Relaxed structures from a DFT study of these cases:
- Sb in place of one Co atom 0.2 Å below the Al/Co-terminated CoAl(110) surface
- Sb in place of one Co atom 2.1 Å below the Al/Co-terminated CoAl(110) surface
- Sb in place of one Co atom 4.1 Å below the Al/Co-terminated CoAl(110) surface

They can include metastable forms, forms that only their symmetry keeps from distorting, and reference structures, such as a clean host or a free molecule. Many lattices were held, and may come from another functional. Learned potentials proposed many of the starting structures, and made any amorphous part.

A slab (36 Al, 35 Co and 1 Sb atoms), relaxed in rev-vdW-DF2 with the first 24 atoms held:
72
Lattice="8.509 0 0 -2.8363 8.0223 0 0 0 23.5" pbc="T T F"
Al 0 0 5.5
Co 6.145 0.669 5.5
Al 3.782 1.337 5.5
Co 1.418 2.006 5.5
Al -0.945 2.674 5.5
Co 5.2 3.343 5.5
Al 2.836 4.011 5.5
Co 0.473 4.68 5.5
Al -1.891 5.348 5.5
Co 4.255 6.017 5.5
Al 1.891 6.685 5.5
Co -0.473 7.354 5.5
Co 4.255 0 7.506
Al 1.891 0.669 7.506
Co -0.473 1.337 7.506
Al 5.673 2.006 7.506
Co 3.309 2.674 7.506
Al 0.945 3.343 7.506
Co -1.418 4.011 7.506
Al 4.727 4.68 7.506
Co 2.364 5.348 7.506
Al 0 6.017 7.506
Co -2.364 6.685 7.506
Al 3.782 7.354 7.506
Al 0 0 9.515
Co 6.146 0.667 9.512
Al 3.779 1.335 9.5
Co 1.413 2.001 9.507
Al 7.563 2.674 9.514
Co 5.201 3.342 9.512
Al 2.836 4.011 9.498
Co 0.47 4.68 9.511
Al -1.891 5.348 9.513
Co 4.26 6.02 9.508
Al 1.893 6.687 9.501
Co -0.474 7.354 9.513
Co 4.254 0.001 11.503
Al 1.878 0.666 11.533
Co 8.034 1.337 11.527
Al 5.673 2.003 11.518
Co 3.293 2.666 11.485
Al 0.941 3.338 11.515
Co 7.089 4.012 11.531
Al 4.727 4.681 11.515
Co 2.377 5.356 11.485
Al 0.001 6.018 11.518
Co -2.36 6.679 11.529
Al 3.792 7.358 11.533
Co 6.157 0.696 13.521
Al 3.761 1.331 13.506
Co 1.387 2.012 13.521
Co 5.18 3.332 13.469
Al 2.829 4.005 13.495
Co 0.488 4.689 13.468
Co 4.279 6.006 13.519
Al 1.912 6.7 13.508
Co -0.481 7.332 13.519
Al -0.958 2.709 13.587
Al 6.632 5.304 13.598
Al 5.678 8.002 13.571
Co 4.267 0.032 15.43
Co 3.3 2.66 15.418
Co 2.349 5.351 15.405
Co 8.04 1.319 15.482
Al 5.662 2.045 15.606
Al 0.94 3.373 15.603
Al 4.645 4.653 15.593
Al 0.071 6.058 15.596
Co 6.177 6.591 15.559
Al 1.893 0.658 15.659
Al 3.778 7.344 15.656
Sb 6.96 4.373 17.135

A slab (36 Al, 35 Co and 1 Sb atoms), relaxed in rev-vdW-DF2 with the first 24 atoms held:
72
Lattice="8.509 0 0 -2.8363 8.0223 0 0 0 23.5" pbc="T T F"
Al 0 0 5.5
Co 6.145 0.669 5.5
Al 3.782 1.337 5.5
Co 1.418 2.006 5.5
Al -0.945 2.674 5.5
Co 5.2 3.343 5.5
Al 2.836 4.011 5.5
Co 0.473 4.68 5.5
Al -1.891 5.348 5.5
Co 4.255 6.017 5.5
Al 1.891 6.685 5.5
Co -0.473 7.354 5.5
Co 4.255 0 7.506
Al 1.891 0.669 7.506
Co -0.473 1.337 7.506
Al 5.673 2.006 7.506
Co 3.309 2.674 7.506
Al 0.945 3.343 7.506
Co -1.418 4.011 7.506
Al 4.727 4.68 7.506
Co 2.364 5.348 7.506
Al 0 6.017 7.506
Co -2.364 6.685 7.506
Al 3.782 7.354 7.506
Al 0 0 9.514
Co 6.146 0.668 9.512
Al 3.779 1.336 9.5
Co 1.413 2.002 9.507
Al -0.946 2.673 9.513
Co 5.202 3.342 9.511
Al 2.836 4.011 9.498
Co 0.471 4.68 9.51
Al -1.891 5.349 9.513
Co 4.26 6.021 9.507
Al 1.894 6.687 9.5
Co -0.474 7.355 9.512
Co 4.255 0 11.504
Al 1.879 0.665 11.534
Co 8.034 1.338 11.528
Al 5.672 2.003 11.516
Co 3.294 2.665 11.485
Al 0.945 3.34 11.514
Co -1.418 4.011 11.527
Al 4.728 4.683 11.514
Co 2.38 5.357 11.485
Al 0 6.02 11.516
Co -2.361 6.684 11.528
Al 3.793 7.358 11.534
Co 6.155 0.695 13.521
Al 3.759 1.326 13.51
Co 1.389 2.014 13.521
Co 5.181 3.332 13.466
Al 2.836 4.011 13.497
Co 0.492 4.691 13.466
Co 4.284 6.008 13.521
Al 1.913 6.697 13.51
Co -0.482 7.328 13.521
Al 0 0 13.591
Al -0.959 2.715 13.584
Al -1.877 5.308 13.584
Co 4.255 0.001 15.433
Co 3.307 2.661 15.413
Co 2.367 5.362 15.413
Co -0.497 1.41 15.526
Co 6.171 6.611 15.527
Al 1.883 0.662 15.649
Al 5.624 2.007 15.598
Al 0.99 3.379 15.596
Al 4.681 4.645 15.595
Al 0.05 6.019 15.597
Al 3.79 7.361 15.648
Sb -1.421 4.02 17.105

A slab (36 Al, 35 Co and 1 Sb atoms), relaxed in rev-vdW-DF2 with the first 24 atoms held:
72
Lattice="8.509 0 0 -2.8363 8.0223 0 0 0 23.5" pbc="T T F"
Al 0 0 5.5
Co 6.145 0.669 5.5
Al 3.782 1.337 5.5
Co 1.418 2.006 5.5
Al -0.945 2.674 5.5
Co 5.2 3.343 5.5
Al 2.836 4.011 5.5
Co 0.473 4.68 5.5
Al -1.891 5.348 5.5
Co 4.255 6.017 5.5
Al 1.891 6.685 5.5
Co -0.473 7.354 5.5
Co 4.255 0 7.506
Al 1.891 0.669 7.506
Co -0.473 1.337 7.506
Al 5.673 2.006 7.506
Co 3.309 2.674 7.506
Al 0.945 3.343 7.506
Co -1.418 4.011 7.506
Al 4.727 4.68 7.506
Co 2.364 5.348 7.506
Al 0 6.017 7.506
Co -2.364 6.685 7.506
Al 3.782 7.354 7.506
Al 0.006 0 9.506
Co 6.142 0.68 9.507
Al 3.784 1.338 9.51
Co 1.418 2.006 9.517
Al 7.561 2.673 9.51
Co 5.204 3.331 9.507
Al 2.831 4.011 9.506
Co 0.46 4.674 9.505
Al -1.888 5.351 9.506
Co 4.255 6.017 9.528
Al 1.888 6.683 9.506
Co -0.459 7.359 9.505
Co 4.261 0.001 11.53
Al 1.904 0.677 11.517
Co 8.028 1.332 11.525
Co 3.317 2.68 11.525
Al 0.933 3.334 11.517
Co 7.085 4.01 11.53
Al 4.738 4.656 11.476
Co 2.353 5.342 11.523
Al 0.001 6.017 11.511
Co -2.352 6.692 11.522
Al 3.772 7.378 11.476
Al 5.673 2.006 11.565
Al 0.088 0.127 13.547
Co 6.163 0.6 13.54
Co 1.418 2.006 13.523
Co 5.182 3.412 13.54
Al 2.748 3.884 13.548
Co 0.513 4.65 13.523
Co -0.512 7.384 13.523
Al 3.804 1.348 13.579
Al 7.542 2.663 13.579
Al -1.714 5.322 13.552
Al 1.714 6.712 13.552
Sb 4.255 6.017 13.973
Co 8.024 1.304 15.512
Co 3.321 2.708 15.512
Co 7.07 4.025 15.504
Co 2.406 5.355 15.536
Co 6.104 6.679 15.536
Co 1.438 8.009 15.505
Al 1.913 0.681 15.692
Al 5.672 2.005 15.677
Al 0.923 3.33 15.692
Al 0 6.017 15.688
Al 4.783 4.54 16.295
Al 3.725 7.493 16.295

A slab (36 Al, 35 Co and 1 Sb atoms), relaxed in rev-vdW-DF2 with the first 24 atoms held:
72
Lattice="8.509 0 0 -2.8363 8.0223 0 0 0 23.5" pbc="T T F"
Al 0 0 5.5
Co 6.145 0.669 5.5
Al 3.782 1.337 5.5
Co 1.418 2.006 5.5
Al -0.945 2.674 5.5
Co 5.2 3.343 5.5
Al 2.836 4.011 5.5
Co 0.473 4.68 5.5
Al -1.891 5.348 5.5
Co 4.255 6.017 5.5
Al 1.891 6.685 5.5
Co -0.473 7.354 5.5
Co 4.255 0 7.506
Al 1.891 0.669 7.506
Co -0.473 1.337 7.506
Al 5.673 2.006 7.506
Co 3.309 2.674 7.506
Al 0.945 3.343 7.506
Co -1.418 4.011 7.506
Al 4.727 4.68 7.506
Co 2.364 5.348 7.506
Al 0 6.017 7.506
Co -2.364 6.685 7.506
Al 3.782 7.354 7.506
Al 0.002 0.002 9.5
Co 6.148 0.662 9.521
Al 3.787 1.339 9.513
Co 1.418 2.006 9.516
Al 7.558 2.671 9.51
Co 5.197 3.346 9.522
Al 2.835 4.01 9.501
Co 0.459 4.673 9.499
Al -1.89 5.348 9.498
Co 4.255 6.018 9.525
Al 1.891 6.686 9.5
Co -0.458 7.362 9.505
Al 1.906 0.676 11.521
Co 8.032 1.319 11.519
Al 5.675 1.99 11.524
Co 3.314 2.695 11.525
Al 0.935 3.346 11.516
Co 7.07 4.017 11.517
Co 2.341 5.342 11.479
Al 0.004 6.012 11.512
Co -2.333 6.698 11.48
Co 1.434 8.011 11.532
Al 4.712 4.722 11.556
Al 3.793 7.316 11.563
Co 6.128 0.658 13.543
Al 3.778 1.337 13.531
Co 1.426 2.021 13.501
Al -0.934 2.681 13.511
Co 5.192 3.326 13.484
Al 2.855 4.077 13.522
Co 0.482 4.691 13.506
Al 6.569 5.371 13.509
Al 1.938 6.655 13.529
Co -0.459 7.347 13.509
Al 5.651 7.971 13.498
Co 8.033 1.3 15.407
Co -1.423 4.053 15.41
Co 4.251 0.005 15.518
Al 1.849 0.675 15.506
Al 5.727 2.091 15.543
Co 3.31 2.721 15.478
Co 2.319 5.34 15.508
Co -2.343 6.702 15.463
Al 0.908 3.323 15.642
Al 4.745 4.672 15.576
Al -0.024 6.017 15.618
Sb 3.797 7.341 16.076
Al 3.725 1.43 17.334

A slab (36 Al, 35 Co and 1 Sb atoms), relaxed in rev-vdW-DF2 with the first 24 atoms held:
72
Lattice="8.509 0 0 -2.8363 8.0223 0 0 0 23.5" pbc="T T F"
Al 0 0 5.5
Co 6.145 0.669 5.5
Al 3.782 1.337 5.5
Co 1.418 2.006 5.5
Al -0.945 2.674 5.5
Co 5.2 3.343 5.5
Al 2.836 4.011 5.5
Co 0.473 4.68 5.5
Al -1.891 5.348 5.5
Co 4.255 6.017 5.5
Al 1.891 6.685 5.5
Co -0.473 7.354 5.5
Co 4.255 0 7.506
Al 1.891 0.669 7.506
Co -0.473 1.337 7.506
Al 5.673 2.006 7.506
Co 3.309 2.674 7.506
Al 0.945 3.343 7.506
Co -1.418 4.011 7.506
Al 4.727 4.68 7.506
Co 2.364 5.348 7.506
Al 0 6.017 7.506
Co -2.364 6.685 7.506
Al 3.782 7.354 7.506
Al 3.755 1.407 9.41
Al 1.918 6.616 9.41
Al 0 0 9.508
Co 1.413 2.011 9.541
Al -0.945 2.675 9.512
Co 5.194 3.348 9.538
Co 0.479 4.674 9.538
Al -1.891 5.347 9.512
Co 4.26 6.011 9.541
Co 6.136 0.666 9.554
Al 2.836 4.011 9.555
Co -0.464 7.357 9.553
Al 1.701 0.723 11.57
Co 7.98 1.363 11.556
Al 5.748 2.158 11.571
Co 3.319 2.623 11.587
Al 0.961 3.348 11.583
Co -1.418 4.011 11.556
Al 4.712 4.675 11.583
Co 2.354 5.4 11.587
Al -0.075 5.865 11.571
Co -2.307 6.66 11.556
Al 3.972 7.3 11.571
Sb 4.255 0 11.674
Co 6.108 0.653 13.548
Co -0.434 7.37 13.548
Al 0 0 13.618
Co 1.406 2.011 13.588
Al 7.556 2.667 13.618
Co 5.198 3.356 13.591
Al 2.836 4.011 13.645
Co 0.475 4.667 13.59
Al -1.883 5.356 13.619
Co 4.267 6.011 13.588
Al 3.739 1.46 13.862
Al 1.934 6.563 13.862
Co 8.033 1.325 15.531
Co -1.418 4.011 15.521
Co -2.359 6.698 15.531
Co 4.255 0 15.626
Co 3.277 2.76 15.674
Co 2.397 5.263 15.674
Al 1.885 0.676 15.778
Al 5.68 2.016 15.779
Al 0.904 3.326 15.774
Al 4.77 4.697 15.776
Al -0.007 6.007 15.778
Al 3.789 7.346 15.778
